Relaxed structures: P-3m1 Nd2O3(0001) on F-43m GaAs(111)A

4 cells of Nd2O3(0001) on 4 of GaAs(111)A, with [2-1-10] along [10-1]; the film is strained by +4.0% and +4.0% in the plane and −5.9% along its normal. The learned potential PET-MAD placed the film on the substrate, for up to three pairs of terminations. DFT then relaxed up to 6 Å on each side of the interface, with the rest of the substrate held and the rest of the film rigid, and the same atoms of each slab alone.

The interface (28 As, 28 Ga, 32 Nd and 48 O atoms), relaxed in r2SCAN+rVV10:
136
Lattice="7.9899 0 0 3.9949 6.9194 0 0 0 60.48" pbc="T T F"
Ga 7.99 0.002 7.826
As 4 2.304 8.692
As 7.991 2.205 9.116
As 5.91 5.815 9.107
As 10.081 5.816 9.113
Ga 3.998 0.146 9.774
Ga 2.131 3.383 9.769
Ga 5.864 3.388 9.774
Ga 0.01 0 10.335
As 5.997 3.462 12.302
As 9.984 3.462 12.297
As 7.992 6.913 12.301
As 0.001 0.001 12.637
Ga 1.998 1.153 13.19
Ga 5.992 1.153 13.19
Ga 3.995 4.613 13.19
Ga 7.99 4.613 13.19
As 1.998 1.153 15.637
As 5.992 1.153 15.637
As 3.995 4.613 15.637
As 7.99 4.613 15.637
Ga 3.995 2.307 16.452
Ga 7.99 2.307 16.452
Ga 5.992 5.766 16.452
Ga 9.987 5.766 16.452
As 3.995 2.307 18.899
As 7.99 2.307 18.899
As 5.992 5.766 18.899
As 9.987 5.766 18.899
Ga 0 0 19.714
Ga 3.995 0 19.714
Ga 1.998 3.46 19.714
Ga 5.992 3.46 19.714
As 0 0 22.16
As 3.995 0 22.16
As 1.998 3.46 22.16
As 5.992 3.46 22.16
Ga 1.998 1.153 22.976
Ga 5.992 1.153 22.976
Ga 3.995 4.613 22.976
Ga 7.99 4.613 22.976
As 1.99 1.148 25.411
As 6.009 1.154 25.411
As 4.003 4.627 25.411
As 8.005 4.622 25.455
Ga 3.999 2.308 26.158
Ga 7.996 2.305 26.264
Ga 5.993 5.771 26.265
Ga 10.012 5.781 26.275
As 3.992 2.305 28.6
As 7.99 2.061 28.706
As 5.778 5.885 28.707
As 10.261 5.927 28.719
Ga 6.108 3.524 29.149
Ga 9.877 3.549 29.146
Ga 8.007 6.779 29.147
O 6.042 3.485 31.116
O 9.955 3.495 31.115
O 7.998 6.873 31.116
Nd 4.001 2.31 31.735
Nd 8.002 2.336 31.767
Nd 6.019 5.754 31.767
Nd 9.98 5.765 31.771
O 0.014 0.008 32.015
O 7.996 4.614 33.047
O 2.272 1.319 33.152
O 5.733 1.308 33.151
O 4.008 4.311 33.15
Nd 0.01 0.006 34.511
Nd 4.003 0.071 34.555
Nd 2.062 3.432 34.555
Nd 5.945 3.432 34.554
O 7.999 2.284 35.049
O 5.977 5.786 35.048
O 10.021 5.786 35.046
O 4.004 2.312 35.235
O 0.008 0.005 36.903
O 4.003 0.005 36.903
O 2.006 3.465 36.903
O 6.001 3.465 36.903
Nd 4.004 2.312 37.459
Nd 7.999 2.312 37.459
Nd 6.001 5.772 37.459
Nd 9.996 5.772 37.459
O 2.005 1.16 38.831
O 6 1.16 38.831
O 4.003 4.619 38.831
O 7.998 4.619 38.831
Nd 0.009 0.005 40.203
Nd 4.003 0.005 40.203
Nd 2.006 3.465 40.203
Nd 6.001 3.465 40.203
O 4.003 2.312 40.759
O 7.998 2.312 40.759
O 6.001 5.772 40.759
O 9.996 5.772 40.759
O 0.008 0.005 42.531
O 4.003 0.005 42.531
O 2.006 3.465 42.531
O 6.001 3.465 42.531
Nd 4.004 2.312 43.087
Nd 7.999 2.312 43.087
Nd 6.001 5.772 43.087
Nd 9.996 5.772 43.087
O 2.005 1.16 44.459
O 6 1.16 44.459
O 4.003 4.619 44.459
O 7.998 4.619 44.459
Nd 0.009 0.005 45.831
Nd 4.003 0.005 45.831
Nd 2.006 3.465 45.831
Nd 6.001 3.465 45.831
O 4.003 2.312 46.387
O 7.998 2.312 46.387
O 6.001 5.772 46.387
O 9.996 5.772 46.387
O 0.01 0.005 48.219
O 4.005 0.005 48.219
O 2.007 3.464 48.219
O 6.002 3.464 48.219
Nd 4.002 2.313 48.841
Nd 7.997 2.313 48.841
Nd 5.999 5.773 48.841
Nd 9.994 5.773 48.841
O 2.01 1.153 50.285
O 6.006 1.153 50.285
O 4.008 4.612 50.285
O 8.003 4.612 50.285
Nd 0.008 0.014 51.785
Nd 4.003 0.014 51.785
Nd 2.006 3.473 51.785
Nd 6.001 3.473 51.785
O 4.004 2.317 52.364
O 7.999 2.317 52.364
O 6.001 5.777 52.364
O 9.996 5.777 52.364

The strained slab of P-3m1 Nd2O3(0001) alone (32 Nd and 48 O atoms), relaxed in r2SCAN+rVV10:
80
Lattice="7.9899 0 0 3.9949 6.9194 0 0 0 34.56" pbc="T T F"
O 6.058 3.5 6.816
O 9.932 3.5 6.817
O 7.996 6.854 6.82
O 0.005 0.005 7.399
Nd 4.001 2.313 7.405
Nd 7.995 2.421 7.492
Nd 6.092 5.717 7.494
Nd 9.9 5.717 7.494
O 7.995 4.616 8.783
O 2.245 1.3 8.879
O 5.756 1.301 8.879
O 4 4.338 8.878
Nd 0.006 0.007 10.179
Nd 4 0.083 10.241
Nd 2.069 3.427 10.241
Nd 5.932 3.427 10.241
O 7.996 2.28 10.728
O 5.97 5.789 10.726
O 10.021 5.789 10.725
O 4 2.312 10.922
O 0.005 0.006 12.583
O 4 0.006 12.583
O 2.003 3.466 12.583
O 5.998 3.466 12.583
Nd 4.001 2.312 13.139
Nd 7.996 2.312 13.139
Nd 5.998 5.772 13.139
Nd 9.993 5.772 13.139
O 2.002 1.16 14.511
O 5.997 1.16 14.511
O 4 4.62 14.511
O 7.995 4.62 14.511
Nd 0.006 0.006 15.883
Nd 4.001 0.006 15.883
Nd 2.003 3.466 15.883
Nd 5.998 3.466 15.883
O 4 2.313 16.439
O 7.995 2.313 16.439
O 5.998 5.772 16.439
O 9.993 5.772 16.439
O 0.005 0.006 18.211
O 4 0.006 18.211
O 2.003 3.466 18.211
O 5.998 3.466 18.211
Nd 4.001 2.312 18.767
Nd 7.996 2.312 18.767
Nd 5.998 5.772 18.767
Nd 9.993 5.772 18.767
O 2.002 1.16 20.139
O 5.997 1.16 20.139
O 4 4.62 20.139
O 7.995 4.62 20.139
Nd 0.006 0.006 21.511
Nd 4.001 0.006 21.511
Nd 2.003 3.466 21.511
Nd 5.998 3.466 21.511
O 4 2.313 22.068
O 7.995 2.313 22.068
O 5.998 5.772 22.068
O 9.993 5.772 22.068
O 0.007 0.005 23.899
O 4.002 0.005 23.899
O 2.004 3.465 23.899
O 5.999 3.465 23.899
Nd 3.999 2.314 24.521
Nd 7.994 2.314 24.521
Nd 5.996 5.774 24.521
Nd 9.991 5.774 24.521
O 2.008 1.153 25.965
O 6.003 1.153 25.965
O 4.005 4.613 25.965
O 8 4.613 25.965
Nd 4 0.014 27.465
Nd 7.995 0.014 27.465
Nd 5.998 3.474 27.465
Nd 9.993 3.474 27.465
O 4.001 2.317 28.044
O 7.996 2.317 28.044
O 5.998 5.777 28.044
O 9.993 5.777 28.044

The interface (28 As, 28 Ga, 32 Nd and 48 O atoms), relaxed in r2SCAN+rVV10:
136
Lattice="7.9899 0 0 3.9949 6.9194 0 0 0 60.48" pbc="T T F"
As 4.051 2.331 7.437
As 7.944 2.33 7.439
As 5.997 5.704 7.434
Ga 0.418 0.232 8.535
Ga 3.59 0.231 8.532
Ga 2.004 2.982 8.533
Ga 5.997 3.459 8.514
As 9.989 3.481 10.942
As 8.008 6.909 10.945
As 11.969 6.908 10.945
As 5.994 3.458 10.968
Ga 1.998 1.155 11.77
Ga 5.993 1.17 11.766
Ga 4.011 4.605 11.767
Ga 7.975 4.605 11.766
As 1.998 1.153 14.223
As 5.992 1.153 14.223
As 3.995 4.613 14.223
As 7.99 4.613 14.223
Ga 3.995 2.307 15.039
Ga 7.99 2.307 15.039
Ga 5.992 5.766 15.039
Ga 9.987 5.766 15.039
As 3.995 2.307 17.485
As 7.99 2.307 17.485
As 5.992 5.766 17.485
As 9.987 5.766 17.485
Ga 0 0 18.301
Ga 3.995 0 18.301
Ga 1.998 3.46 18.301
Ga 5.992 3.46 18.301
As 0 0 20.747
As 3.995 0 20.747
As 1.998 3.46 20.747
As 5.992 3.46 20.747
Ga 1.998 1.153 21.563
Ga 5.992 1.153 21.563
Ga 3.995 4.613 21.563
Ga 7.99 4.613 21.563
As 1.998 1.153 24.009
As 5.992 1.153 24.009
As 3.995 4.613 24.009
As 7.99 4.613 24.009
Ga 5.997 5.76 24.812
Ga 9.974 5.77 24.812
Ga 4.001 2.314 24.868
Ga 7.986 2.311 24.854
As 5.918 5.612 27.248
As 7.806 2.358 27.315
As 9.955 5.823 27.287
As 4.131 2.442 27.398
Ga 3.835 0.059 27.611
Ga 9.924 3.415 27.626
Ga 0.052 0.054 28.01
Ga 6.076 3.57 28.905
As 4.515 6.342 30.225
O 7.36 0.334 31.407
O 3.581 0.55 31.464
O 9.233 3.964 31.584
Nd 1.454 1.613 32.13
Nd 7.261 5.271 32.062
Nd 5.473 1.505 32.22
Nd 3.144 4.877 32.356
O 5.364 3.845 32.489
O 9.421 6.309 33.505
O 5.599 6.531 33.545
O 7.624 2.377 33.648
O 3.044 2.636 33.583
Nd 5.415 3.854 34.94
Nd 3.357 0.437 35.013
Nd 7.435 0.43 35.015
Nd 9.322 3.741 35.02
O 3.407 4.976 35.43
O 5.389 1.597 35.525
O 7.37 4.998 35.514
O 1.405 1.537 35.706
O 3.384 0.394 37.364
O 7.379 0.394 37.364
O 5.382 3.854 37.364
O 9.376 3.854 37.364
Nd 1.387 1.547 37.92
Nd 5.382 1.547 37.92
Nd 3.385 5.007 37.92
Nd 7.379 5.007 37.92
O 3.383 2.7 39.291
O 7.378 2.7 39.291
O 5.381 6.159 39.291
O 9.376 6.159 39.291
Nd 3.384 0.394 40.663
Nd 7.379 0.394 40.663
Nd 5.382 3.854 40.663
Nd 9.377 3.854 40.663
O 1.386 1.547 41.22
O 5.381 1.547 41.22
O 3.384 5.007 41.22
O 7.379 5.007 41.22
O 3.384 0.394 42.992
O 7.379 0.394 42.992
O 5.382 3.854 42.992
O 9.376 3.854 42.992
Nd 1.387 1.547 43.548
Nd 5.382 1.547 43.548
Nd 3.385 5.007 43.548
Nd 7.379 5.007 43.548
O 3.383 2.7 44.919
O 7.378 2.7 44.919
O 5.381 6.159 44.919
O 9.376 6.159 44.919
Nd 3.384 0.394 46.291
Nd 7.379 0.394 46.291
Nd 5.382 3.854 46.291
Nd 9.377 3.854 46.291
O 1.386 1.547 46.848
O 5.381 1.547 46.848
O 3.384 5.007 46.848
O 7.379 5.007 46.848
O 3.385 0.395 48.68
O 7.38 0.395 48.68
O 5.383 3.855 48.68
O 9.378 3.855 48.68
Nd 1.385 1.546 49.301
Nd 5.38 1.546 49.301
Nd 3.382 5.006 49.301
Nd 7.377 5.006 49.301
O 3.389 2.707 50.745
O 7.384 2.707 50.745
O 5.386 6.167 50.745
O 9.381 6.167 50.745
Nd 3.384 0.386 52.246
Nd 7.379 0.386 52.246
Nd 5.381 3.846 52.246
Nd 9.376 3.846 52.246
O 1.387 1.542 52.824
O 5.382 1.542 52.824
O 3.385 5.002 52.824
O 7.38 5.002 52.824
